Relaxed point defects in KNaC2 (Pnma)

Each is one defect in a periodic cell, named by the atoms that it adds and removes. Nearby atoms may have rearranged, and its site needn't be the most stable one. Unless it was free, the lattice is the bulk crystal's, which may come from another functional.

C in place of one Na atom (C33K16Na15, charge +3), loosely relaxed in r2SCAN:
64
Lattice="0 -10.9444 0 7.3563 -5.4722 7.5971 -7.3563 -5.4722 7.5971" pbc="T T T"
K -0.02 -9.602 1.166
K -0.164 -4.145 1.34
Na -1.044 -6.874 2.941
Na -1.102 -12.287 2.995
C 1.555 -7.381 2.988
C 1.564 -12.04 3.271
C 1.308 -8.406 3.642
C 1.338 -10.925 3.778
C -1.36 -4.731 4.331
C 0.952 -9.627 4.433
C -1.422 -3.472 4.393
C -1.779 -9.671 4.603
C -0.538 -9.639 4.561
Na 1.017 -3.808 4.743
K 3.703 -6.882 5.21
K -3.759 -12.295 5.26
K 3.816 -12.275 5.332
K -3.755 -6.876 5.305
C 1.583 -9.494 5.788
K -0.016 -6.81 6.23
K -0.044 -12.21 6.344
Na 4.685 -15.084 6.832
Na -2.59 -15.041 6.791
Na 4.741 -9.534 6.818
C -5.206 -15.706 6.915
C 2.105 -15.661 6.877
C -5.193 -14.449 6.851
C 2.097 -14.402 6.943
Na -2.774 -9.586 6.948
C 2.1 -9.272 6.897
C -5.316 -10.217 7.026
C -5.311 -8.96 7.098
C 5.143 -11.694 8.184
C -2.091 -6.224 8.23
C -2.108 -12.926 8.262
C 5.262 -12.941 8.312
Na -4.698 -12.371 8.265
C -2.14 -11.668 8.297
C -2.13 -7.482 8.26
C 5.227 -7.469 8.252
Na -4.701 -6.819 8.331
C 5.246 -6.212 8.323
Na 2.667 -6.87 8.407
Na 2.709 -12.465 8.534
K 0.011 -15.054 9.125
K -0.002 -9.547 9.12
K -3.534 -15.066 9.86
K 3.62 -15.108 9.949
K -3.572 -9.571 9.904
K 3.668 -9.575 9.986
Na -1.015 -17.78 10.636
C 1.576 -18.427 10.693
C 1.584 -17.169 10.731
Na -1.019 -12.315 10.65
C 1.569 -11.695 10.681
C 1.598 -12.949 10.799
C -1.581 -15.679 12.067
C -1.601 -14.42 12.069
C -1.627 -10.211 12.072
Na 1.013 -9.59 12.142
C -1.621 -8.951 12.065
Na 1.023 -15.069 12.202
K -0.004 -17.806 13.674
K -0.022 -12.334 13.691

C in place of one Na atom (C33K16Na15, charge -1), loosely relaxed in r2SCAN:
64
Lattice="0 -10.9444 0 7.3563 -5.4722 7.5971 -7.3563 -5.4722 7.5971" pbc="T T T"
K 0.082 -4.105 1.478
K 0.088 -9.581 1.623
Na -0.999 -12.426 2.895
C 1.636 -11.856 2.883
C 1.628 -7.32 2.909
Na -0.999 -6.74 2.891
C 1.555 -13.053 3.249
C 1.559 -6.107 3.228
C -1.583 -10.291 4.077
C -1.591 -8.87 4.082
C -1.619 -4.738 4.436
C -1.622 -3.481 4.44
Na 0.932 -4.11 4.704
K -3.559 -12.229 5.272
K 3.631 -12.249 5.268
C -1.569 -9.585 5.302
K -3.552 -6.934 5.264
K 3.629 -6.916 5.26
K 0.042 -11.982 5.982
K 0.043 -7.192 5.979
Na 4.77 -15.059 6.794
Na -2.568 -15.049 6.826
Na 4.779 -9.578 6.844
C -5.184 -15.678 6.893
C 2.135 -15.69 6.945
C -5.19 -14.421 6.905
C -5.248 -10.204 6.924
C -5.242 -8.947 6.919
C 2.139 -14.432 6.95
C 2.211 -10.215 7.065
C 2.211 -8.96 7.06
Na -2.755 -9.581 7.351
C 5.272 -12.924 8.142
C 5.269 -6.236 8.144
C -2.025 -12.959 8.232
C 5.335 -11.671 8.211
C 5.33 -7.489 8.214
C -2.022 -6.202 8.225
Na -4.668 -12.339 8.313
Na -4.645 -6.814 8.297
Na 2.678 -12.331 8.358
Na 2.669 -6.843 8.351
C -2.133 -11.729 8.468
C -2.114 -7.432 8.462
K 0.03 -15.057 9.021
K 0.045 -9.587 9.071
K 3.721 -15.059 9.745
K 3.706 -9.582 9.884
K -3.776 -15.054 10.007
K -3.71 -9.574 10.223
Na -0.98 -17.792 10.678
C 1.649 -17.147 10.742
C 1.651 -12.964 10.738
Na -0.983 -12.324 10.68
C 1.632 -18.404 10.758
C 1.633 -11.707 10.758
C -1.534 -15.683 12.049
Na 1.081 -15.052 12.129
C -1.535 -14.426 12.053
C -1.491 -10.213 12.087
C -1.492 -8.956 12.088
Na 1.135 -9.586 12.153
K 0.051 -17.816 13.72
K 0.051 -12.29 13.725

C in place of one Na atom (C33K16Na15, charge -3), loosely relaxed in r2SCAN:
64
Lattice="0 -10.9444 0 7.3563 -5.4722 7.5971 -7.3563 -5.4722 7.5971" pbc="T T T"
K 0.034 -4.167 1.619
K 0.071 -9.634 1.89
C 1.739 -11.938 2.882
Na -0.946 -12.401 2.991
C 1.622 -7.357 2.982
Na -1.124 -6.886 3.036
C 1.6 -13.132 3.266
C 1.592 -6.137 3.289
C -1.499 -10.326 4.26
C -1.618 -4.714 4.351
C -2.035 -8.947 4.462
C -1.599 -3.466 4.508
Na 0.966 -4.166 4.737
K -3.67 -6.786 5.152
K 3.663 -12.244 5.252
K -3.527 -12.089 5.292
K 3.659 -6.886 5.295
C -1.09 -9.816 5.463
K 0.112 -12.101 5.941
K 0.112 -7.422 5.863
Na -2.625 -15.037 6.81
C -5.251 -15.668 6.868
Na 4.817 -15.031 6.864
C -5.271 -14.411 6.898
Na 4.906 -9.564 6.865
Na -2.879 -9.442 6.881
C 2.189 -15.667 6.956
C 2.195 -14.409 6.952
C 2.386 -10.183 7.046
C -5.408 -8.962 6.964
C -5.38 -10.213 7.1
C 2.411 -8.93 7.132
C 5.339 -12.926 8.223
C 5.371 -11.666 8.218
Na -4.703 -6.833 8.249
C -2.064 -6.185 8.222
C 5.322 -6.231 8.161
C -2.084 -13.007 8.263
Na -4.736 -12.354 8.33
Na 2.745 -12.325 8.349
C 5.407 -7.48 8.275
C -2.244 -11.759 8.389
C -2.151 -7.432 8.371
Na 2.709 -6.782 8.391
K -0.094 -9.696 8.575
K 0.032 -15.04 8.989
K 3.835 -15.046 9.906
K 3.678 -9.524 9.882
K -3.751 -15.073 10.005
K -3.691 -9.594 10.022
Na -0.957 -17.806 10.6
C 1.495 -12.865 10.594
Na -1.057 -12.285 10.614
C 1.616 -17.087 10.701
C 1.547 -11.609 10.668
C 1.656 -18.345 10.792
C -1.5 -15.668 12.01
Na 1.247 -14.974 12.093
C -1.521 -14.41 12.053
C -1.579 -10.189 12.082
Na 1.055 -9.524 12.051
C -1.545 -8.931 12.086
K 0.057 -17.783 13.708
K 0.03 -12.255 13.689

C in place of one Na atom (C33K16Na15, charge +2, atomic moments summing to 0.5 μB), loosely relaxed in r2SCAN:
64
Lattice="0 -10.9444 0 7.3563 -5.4722 7.5971 -7.3563 -5.4722 7.5971" pbc="T T T"
K -0.117 -9.583 0.854
K -0.113 -4.198 1.382
Na -0.968 -12.347 2.881
C 1.589 -11.685 3.003
Na -1.261 -6.845 2.987
C 1.54 -6.847 3.185
C 1.203 -10.557 3.381
C 1.179 -8.024 3.427
C 0.632 -9.306 3.7
C -0.682 -9.326 4.216
C -1.509 -4.708 4.339
C -1.381 -3.455 4.313
C -1.845 -9.35 4.671
Na 0.928 -4.493 4.778
K -3.684 -12.317 5.273
K 3.64 -12.208 5.279
K -3.731 -6.874 5.311
K 3.722 -6.992 5.382
K 0.091 -12.125 6.163
K 0.063 -7.192 6.346
Na -2.489 -15.075 6.767
Na 4.567 -15.065 6.785
C 2.049 -14.471 6.826
Na 4.732 -9.62 6.841
C -5.126 -15.672 6.873
C 2.063 -15.727 6.93
C -5.123 -14.414 6.909
C -5.307 -10.216 7.038
Na -2.794 -9.572 7.018
C 2.158 -10.243 7.081
C -5.312 -8.959 7.086
C 2.198 -8.988 7.12
C -2.034 -12.936 8.21
C 5.298 -11.743 8.231
C 5.342 -7.478 8.235
C -2.068 -6.251 8.235
C 5.191 -12.996 8.276
Na -4.664 -12.334 8.28
C -2.127 -11.682 8.271
Na -4.671 -6.8 8.305
C 5.232 -6.226 8.293
Na 2.624 -12.36 8.387
C -2.147 -7.501 8.356
Na 2.665 -6.863 8.43
K 0.048 -15.084 9.088
K 0.043 -9.63 9.16
K -3.493 -15.035 9.842
K 3.616 -15.083 9.902
K 3.632 -9.59 9.901
K -3.586 -9.636 10.007
Na -0.992 -12.347 10.639
Na -1.011 -17.826 10.655
C 1.583 -18.426 10.794
C 1.623 -17.17 10.778
C 1.622 -12.987 10.757
C 1.597 -11.73 10.79
C -1.565 -15.706 12.049
C -1.562 -14.448 12.048
C -1.587 -10.243 12.114
C -1.6 -8.983 12.12
Na 1.057 -15.076 12.181
Na 1.064 -9.601 12.162
K -0.011 -17.777 13.653
K 0.005 -12.374 13.66

C in place of one Na atom (C33K16Na15, charge -2, atomic moments summing to 0.5 μB), loosely relaxed in r2SCAN:
64
Lattice="0 -10.9444 0 7.3563 -5.4722 7.5971 -7.3563 -5.4722 7.5971" pbc="T T T"
K 0.082 -4.107 1.512
K 0.105 -9.587 1.86
Na -1.003 -12.406 2.922
C 1.746 -11.891 2.908
C 1.741 -7.291 2.923
Na -1.001 -6.756 2.922
C 1.572 -13.089 3.245
C 1.576 -6.082 3.227
C -1.614 -10.373 4.047
C -1.623 -8.787 4.049
C -1.618 -4.736 4.44
C -1.624 -3.479 4.449
Na 0.918 -4.117 4.715
K -3.535 -12.191 5.239
C -1.612 -9.585 5.23
K -3.535 -6.965 5.231
K 3.634 -12.265 5.291
K 3.633 -6.903 5.287
K 0.021 -11.867 5.907
K 0.022 -7.308 5.909
Na -2.59 -15.055 6.807
Na 4.799 -15.051 6.837
Na 4.801 -9.579 6.846
C -5.207 -15.679 6.906
C 2.161 -15.688 6.936
C -5.21 -14.421 6.905
C 2.164 -14.43 6.946
C -5.286 -10.206 6.93
C -5.285 -8.95 6.924
C 2.244 -10.212 7.093
C 2.245 -8.956 7.095
Na -2.775 -9.583 7.289
C 5.269 -12.899 8.105
C 5.268 -6.265 8.106
C -2.027 -12.96 8.238
C 5.347 -11.65 8.219
C 5.348 -7.513 8.221
C -2.024 -6.203 8.232
Na -4.661 -12.336 8.292
Na -4.649 -6.823 8.28
Na 2.676 -12.351 8.368
Na 2.677 -6.814 8.368
C -2.132 -11.727 8.461
C -2.123 -7.436 8.459
K 0.041 -15.053 8.97
K 0.019 -9.584 9.033
K 3.776 -15.055 9.861
K 3.71 -9.583 9.893
K -3.744 -15.058 9.987
K -3.7 -9.577 10.18
C 1.605 -18.415 10.747
Na -1.002 -17.784 10.675
C 1.585 -17.158 10.728
C 1.582 -12.949 10.722
Na -1.009 -12.326 10.675
C 1.601 -11.691 10.746
C -1.544 -15.683 12.059
Na 1.073 -15.049 12.116
C -1.545 -14.426 12.06
C -1.498 -10.211 12.092
C -1.497 -8.954 12.092
Na 1.133 -9.584 12.151
K 0.06 -17.829 13.733
K 0.06 -12.276 13.733
